Relaxed structures: R-3m BaSiF6(10-10) on R-3c AlF3(01-12)

1 cell of BaSiF6(10-10) on 2 of AlF3(01-12), with [1-210] along [20-2-1]; the film is strained by +0.9% and −4.0% in the plane and +1.9% along its normal. The learned potential PET-MAD placed the film on the substrate, for up to three pairs of terminations. DFT then relaxed up to 6 Å on each side of the interface, with the rest of the substrate held and the rest of the film rigid, and the same atoms of each slab alone.

The interface (24 Al, 9 Ba, 126 F and 9 Si atoms), relaxed in r2SCAN+rVV10:
168
Lattice="4.7951 4.9969 0 -4.7951 4.9969 0 0 0 56" pbc="T T F"
F -0.484 1.122 7.521
F -0.484 6.119 7.521
F -3.69 4.502 8.847
F 1.105 4.502 8.847
F 1.519 2.048 8.902
F 1.519 7.045 8.902
Al 0.034 0.986 9.103
Al 0.034 5.983 9.103
Al -2.402 3.463 9.452
Al 2.393 3.463 9.452
F -0.945 2.482 9.614
F -1.369 4.879 9.565
F 3.426 4.879 9.565
F -0.945 7.479 9.614
F 0.468 0.884 10.957
F 0.468 5.881 10.957
F -2.943 3.39 11.096
F 1.852 3.39 11.096
F -1.443 1.811 12.398
F -0.96 4.304 12.394
F 3.835 4.304 12.394
F -1.443 6.808 12.398
Al 0.007 0.793 12.717
Al 0.007 5.79 12.717
Al -2.393 3.288 12.796
Al 2.402 3.288 12.796
F 0.957 2.273 13.114
F -3.354 4.771 13.114
F 1.441 4.771 13.114
F 0.956 7.269 13.114
F -0.484 0.692 14.493
F -1.913 3.191 14.493
F 2.882 3.191 14.493
F -0.485 5.689 14.493
F 1.441 1.61 15.872
F -3.839 4.108 15.872
F 0.956 4.108 15.872
F 1.441 6.607 15.872
Al 0 0.593 16.221
Al -2.398 3.092 16.221
Al 2.398 3.092 16.221
Al 0 5.59 16.221
F -0.956 2.075 16.571
F -1.441 4.573 16.571
F 3.354 4.573 16.571
F -0.956 7.072 16.571
F 1.913 2.993 17.95
F -4.311 5.491 17.95
F 0.484 5.491 17.95
F 1.913 7.99 17.95
F -0.957 3.911 19.329
F -1.441 6.409 19.329
F 3.354 6.409 19.329
F -0.957 8.908 19.329
Al 0 0.395 19.679
Al -2.398 2.894 19.679
Al 2.398 2.894 19.679
Al 0 5.392 19.679
F 0.956 1.877 20.028
F -3.354 4.376 20.028
F 1.441 4.376 20.028
F 0.957 6.874 20.028
F -1.913 2.795 21.407
F -0.484 5.293 21.407
F 4.311 5.293 21.407
F -1.913 7.792 21.407
F 1.448 6.223 22.732
F 0.956 3.702 22.806
F 0.955 8.718 22.778
F -3.35 6.22 22.854
Al -2.395 2.707 23.133
Al 0.015 5.205 23.087
Al -0.008 0.2 23.153
Al 2.404 2.701 23.196
F -0.955 1.693 23.495
F -1.421 4.193 23.488
F 3.337 4.196 23.482
F -0.933 6.683 23.497
F 0.575 5.173 24.79
F -4.37 5.029 24.884
F 1.901 7.582 24.86
F 2.011 2.636 24.975
F -0.954 3.627 26.119
F 3.323 5.986 26.229
Al 0.044 5.063 26.424
F -1.405 6.022 26.499
F -1.016 8.537 26.471
Al -2.357 2.534 26.585
Al 4.779 5.001 26.652
F 0.884 1.503 26.87
Al 2.342 2.521 26.854
F -3.367 3.981 26.917
F 0.97 6.472 27
F 1.276 4.03 27.084
F -1.706 2.508 28.171
F 4.469 5.015 28.482
F -2.254 7.423 28.526
F 0.218 7.837 29.423
F -2.977 4.546 29.643
Si 0.237 9.365 30.059
F 3.4 4.286 30.485
Ba 2.473 6.906 30.471
F 0.231 0.972 30.644
F -0.925 5.79 30.992
F -0.521 3.476 31.552
F 0.668 8.742 31.592
F 1.206 5.025 31.742
Ba 2.061 2.464 32.1
Si -0.379 4.978 32.34
F -1.965 4.881 32.922
F -0.2 6.485 33.106
F 2.856 6.643 33.074
F 0.298 1.017 33.69
F 0.21 4.18 33.693
F 3.431 4.358 33.655
Si 3.571 5.874 34.405
Ba 1.158 8.396 34.438
F -1.107 2.41 35.115
F 2.08 2.419 35.136
F 2.042 5.714 35.084
F 4.271 5.143 35.769
F -2.127 5.152 35.791
F -0.485 6.842 35.818
Ba 0.379 4.198 36.503
Si -2.018 6.696 36.501
F 1.243 1.55 37.181
F 2.889 3.243 37.212
F 1.281 8.249 37.233
F -1.284 2.678 37.915
F -1.323 5.976 37.866
F 1.869 5.984 37.888
Ba 4.375 5.031 38.6
Si 1.977 7.529 38.598
F -2.705 4.076 39.309
F 0.482 4.085 39.33
F 0.443 7.38 39.278
F 1.07 1.82 39.985
F 2.712 3.511 40.012
F 2.673 6.809 39.963
Si 1.178 3.364 40.695
Ba -1.219 5.864 40.697
F -0.356 3.216 41.375
F 1.291 4.908 41.406
F 4.478 4.918 41.427
F 1.874 2.644 42.06
F -2.882 4.343 42.109
F 0.271 7.65 42.082
Ba 2.788 6.683 42.813
Si 0.379 9.188 42.791
F 0.513 0.724 43.521
F 3.639 4.06 43.471
F -1.123 5.894 43.618
F -0.615 3.597 44.093
F 1.07 8.445 44.155
F 1.096 5.237 44.263
Ba 1.903 2.589 44.913
Si -0.449 5.067 44.931
F -2.002 4.943 45.602
F -0.319 6.567 45.75
F 3.089 6.569 45.678
F 0.201 4.242 46.211
F 3.546 4.267 46.297
F 0.462 0.945 46.497
Ba 1.296 8.259 46.932
Si 3.655 5.793 47.121
F 2.079 5.662 47.647
F -1.044 2.294 47.859
F 4.321 4.952 48.411

The strained slab of R-3m BaSiF6(10-10) alone (9 Ba, 54 F and 9 Si atoms), relaxed in r2SCAN+rVV10:
72
Lattice="4.7951 4.9969 0 -4.7951 4.9969 0 0 0 33.6" pbc="T T F"
F 4.435 5.137 7.024
F 0.202 7.791 7.573
F -2.916 4.414 7.788
Si 0.301 9.288 8.309
Ba 2.654 6.816 8.482
F 3.496 4.141 8.935
F 0.412 0.813 9.138
F -1.033 5.839 9.201
F -0.521 3.512 9.662
F 1.167 5.132 9.815
F 0.867 8.507 9.751
Ba 2.05 2.49 10.502
Si -0.388 5.01 10.481
F -1.933 4.841 11.146
F 2.891 6.629 11.244
F -0.223 6.48 11.318
F 0.282 4.184 11.796
F 0.32 1.019 11.934
F 3.444 4.357 11.883
Si 3.578 5.887 12.609
Ba 1.17 8.389 12.592
F -1.105 2.427 13.317
F 2.082 2.436 13.338
F 2.043 5.732 13.286
F -2.125 5.169 13.993
F 4.273 5.16 13.971
F -0.483 6.859 14.02
Ba 0.38 4.215 14.705
Si -2.017 6.713 14.703
F 1.244 1.567 15.383
F 2.89 3.26 15.414
F 1.283 8.266 15.435
F -1.282 2.695 16.117
F -1.321 5.993 16.068
F 1.871 6.002 16.09
Ba 4.376 5.048 16.802
Si 1.979 7.546 16.799
F -2.704 4.093 17.511
F 0.483 4.102 17.532
F 0.445 7.397 17.48
F 1.072 1.838 18.187
F 2.714 3.528 18.213
F 2.675 6.826 18.165
Si 1.18 3.382 18.896
Ba -1.218 5.881 18.899
F -0.354 3.233 19.577
F 1.292 4.926 19.608
F 4.479 4.935 19.628
F 1.875 2.662 20.262
F -2.881 4.361 20.31
F 0.273 7.667 20.284
Ba 2.789 6.701 21.015
Si 0.381 9.205 20.993
F 0.515 0.741 21.722
F 3.641 4.077 21.673
F -1.121 5.912 21.82
F -0.613 3.614 22.294
F 1.071 8.462 22.357
F 1.098 5.255 22.465
Ba 1.905 2.607 23.115
Si -0.448 5.085 23.133
F -2.001 4.96 23.803
F 3.091 6.587 23.88
F -0.318 6.585 23.951
F 0.203 4.259 24.413
F 3.547 4.285 24.499
F 0.464 0.962 24.699
Ba 1.298 8.276 25.134
Si 3.657 5.81 25.323
F 2.08 5.68 25.849
F -1.043 2.312 26.061
F 4.323 4.969 26.613
